Relaxed point defects in Ti2FeTc (R-3m)

Each is one defect in a periodic cell, named by the atoms that it adds and removes. Nearby atoms may have rearranged, and its site needn't be the most stable one. Unless it was free, the lattice is the bulk crystal's, which may come from another functional.

One Ti vacancy (Fe16Tc16Ti31, net moment 5.4 μB), relaxed in r2SCAN:
63
Lattice="4.2811 -7.4152 0 -12.8434 7.4152 0 -21.4057 12.3586 -14.1917" pbc="T T T"
Ti -17.124 4.955 -14.175
Ti -19.254 8.651 -14.152
Ti -27.839 16.066 -14.152
Ti -25.687 12.357 -14.144
Tc -27.821 11.123 -13.255
Tc -23.553 11.123 -13.255
Tc -29.968 14.839 -13.268
Tc -25.687 14.828 -13.253
Ti -19.258 6.18 -12.368
Ti -21.406 9.888 -12.36
Ti -27.834 13.595 -12.368
Ti -29.968 17.297 -12.348
Fe -19.265 8.651 -11.478
Fe -25.687 12.357 -11.476
Fe -21.406 12.357 -11.491
Fe -27.828 16.066 -11.478
Ti -17.124 7.412 -10.647
Ti -23.546 11.121 -10.642
Ti -19.265 11.121 -10.642
Ti -25.687 14.826 -10.643
Fe -14.985 6.173 -9.806
Fe -21.406 9.883 -9.801
Fe -17.124 9.882 -9.794
Fe -23.545 13.588 -9.806
Ti -12.843 4.935 -8.918
Ti -19.264 8.648 -8.928
Ti -14.985 8.648 -8.928
Ti -21.406 12.349 -8.943
Tc -10.692 3.701 -8.019
Tc -17.124 7.398 -8.038
Tc -12.843 7.41 -8.027
Tc -19.276 11.117 -8.019
Ti -12.843 2.479 -7.116
Ti -14.982 6.161 -7.132
Ti -21.406 9.883 -7.144
Ti -23.548 13.576 -7.132
Tc -12.843 4.934 -6.162
Tc -17.124 4.96 -6.156
Tc -19.252 8.633 -6.181
Tc -14.997 8.633 -6.181
Ti -8.562 0.008 -5.315
Ti -10.641 3.694 -5.293
Ti -17.124 7.402 -5.306
Ti -19.327 11.109 -5.293
Fe -15.015 6.146 -4.367
Fe -10.672 6.146 -4.367
Fe -17.124 9.887 -4.383
Ti -10.674 1.248 -3.562
Ti -6.45 1.248 -3.562
Ti -12.843 4.931 -3.552
Fe -8.562 4.941 -3.55
Fe -2.135 -3.651 -2.692
Fe -4.281 -0.018 -2.724
Fe -10.708 3.764 -2.692
Fe -12.843 7.369 -2.685
Ti -8.562 2.521 -1.88
Ti -6.407 -1.236 -1.771
Ti -2.155 -1.236 -1.771
Ti -4.281 2.465 -1.775
Tc 2.152 -6.167 -0.943
Tc 0 -2.475 -0.912
Tc -6.433 1.248 -0.943
Tc -8.562 4.941 -0.949

One Tc vacancy (Fe16Tc15Ti32, net moment 3.9 μB), relaxed in r2SCAN:
63
Lattice="4.2811 -7.4152 0 -12.8434 7.4152 0 -21.4057 12.3586 -14.1917" pbc="T T T"
Tc -23.548 11.122 -13.279
Tc -29.968 14.833 -13.279
Tc -25.687 14.83 -13.275
Tc -32.107 18.537 -13.279
Ti -21.406 9.887 -12.429
Ti -27.828 13.594 -12.429
Ti -23.546 13.594 -12.429
Ti -29.968 17.302 -12.431
Fe -19.266 8.651 -11.479
Fe -25.687 12.359 -11.479
Fe -21.406 12.359 -11.478
Fe -27.827 16.066 -11.479
Ti -17.125 7.404 -10.64
Ti -23.537 11.128 -10.64
Ti -19.274 11.128 -10.64
Ti -25.687 14.83 -10.642
Fe -14.985 6.178 -9.788
Fe -21.406 9.889 -9.788
Fe -17.125 9.887 -9.818
Fe -23.545 13.594 -9.788
Ti -21.406 12.359 -8.852
Ti -12.843 4.959 -8.841
Ti -19.279 8.643 -8.841
Ti -14.971 8.643 -8.841
Tc -10.698 3.711 -8.007
Tc -17.125 7.409 -8.007
Tc -12.843 7.415 -7.993
Tc -19.27 11.126 -8.007
Ti -8.562 2.502 -7.025
Ti -15.01 6.164 -7.025
Ti -10.676 6.164 -7.025
Ti -17.125 9.887 -7.022
Tc -12.843 4.943 -6.15
Tc -19.265 8.651 -6.15
Tc -14.985 8.651 -6.15
Ti -10.67 3.727 -5.268
Ti -17.125 7.377 -5.268
Ti -12.843 7.415 -5.259
Ti -19.298 11.142 -5.268
Fe -8.562 2.458 -4.376
Fe -14.972 6.186 -4.376
Fe -10.715 6.186 -4.376
Fe -17.125 9.887 -4.402
Ti -6.404 1.246 -3.555
Ti -12.843 4.923 -3.555
Ti -8.562 4.943 -3.629
Ti -15.002 8.661 -3.555
Fe -4.281 -0.006 -2.736
Fe -10.698 3.711 -2.736
Fe -6.427 3.711 -2.736
Fe -12.843 7.415 -2.707
Ti -2.15 -1.242 -1.843
Ti -8.562 2.483 -1.843
Ti -4.281 2.472 -1.836
Ti -10.693 6.174 -1.843
Tc -8.562 4.943 -0.967
Tc 0 -2.474 -0.948
Tc -6.42 1.237 -0.948
Tc -2.142 1.237 -0.948
Ti -4.281 -0.002 -0.053
Ti -10.701 3.709 -0.053
Ti -6.423 3.709 -0.053
Ti -12.843 7.415 -0.045

One Fe vacancy (Fe15Tc16Ti32, net moment 7.1 μB), relaxed in r2SCAN:
63
Lattice="4.2811 -7.4152 0 -12.8434 7.4152 0 -21.4057 12.3586 -14.1917" pbc="T T T"
Ti -21.406 12.359 -14.153
Ti -19.273 8.647 -14.118
Ti -25.687 12.368 -14.118
Ti -27.82 16.062 -14.118
Tc -23.553 11.119 -13.249
Tc -29.968 14.838 -13.249
Tc -25.687 14.83 -13.233
Tc -32.102 18.534 -13.249
Ti -21.406 9.885 -12.316
Ti -27.825 13.596 -12.316
Ti -23.548 13.596 -12.316
Ti -29.968 17.302 -12.317
Fe -19.264 8.652 -11.479
Fe -25.687 12.357 -11.479
Fe -27.828 16.067 -11.479
Ti -17.125 7.414 -10.645
Ti -23.545 11.123 -10.645
Ti -19.266 11.123 -10.645
Ti -25.687 14.83 -10.638
Fe -14.96 6.193 -9.795
Fe -21.406 9.86 -9.795
Fe -17.125 9.887 -9.824
Fe -23.57 13.608 -9.795
Ti -12.843 4.942 -8.954
Ti -19.264 8.652 -8.954
Ti -14.985 8.652 -8.954
Ti -21.406 12.359 -9.009
Tc -10.698 3.71 -8.06
Tc -17.125 7.409 -8.06
Tc -19.27 11.126 -8.06
Tc -12.843 7.415 -8.033
Ti -14.988 6.177 -7.168
Ti -21.406 9.892 -7.168
Ti -17.125 9.887 -7.165
Ti -23.542 13.592 -7.168
Tc -12.843 4.942 -6.183
Tc -19.264 8.652 -6.183
Tc -14.985 8.652 -6.183
Tc -21.406 12.359 -6.196
Ti -10.7 3.709 -5.347
Ti -17.125 7.412 -5.347
Ti -12.843 7.415 -5.33
Ti -19.268 11.124 -5.347
Fe -8.562 2.474 -4.397
Fe -14.986 6.178 -4.397
Fe -10.701 6.178 -4.397
Fe -17.125 9.887 -4.393
Ti -8.562 4.943 -3.551
Ti -6.421 1.236 -3.548
Ti -12.843 4.943 -3.548
Ti -14.984 8.651 -3.548
Fe -4.281 -0.002 -2.701
Fe -10.701 3.709 -2.701
Fe -6.424 3.709 -2.701
Fe -12.843 7.415 -2.698
Ti -2.137 -1.234 -1.76
Ti -8.562 2.468 -1.76
Ti -4.281 2.472 -1.759
Ti -10.706 6.181 -1.76
Tc 0 -2.471 -0.906
Tc -6.423 1.235 -0.906
Tc -2.14 1.235 -0.906
Tc -8.562 4.943 -0.919
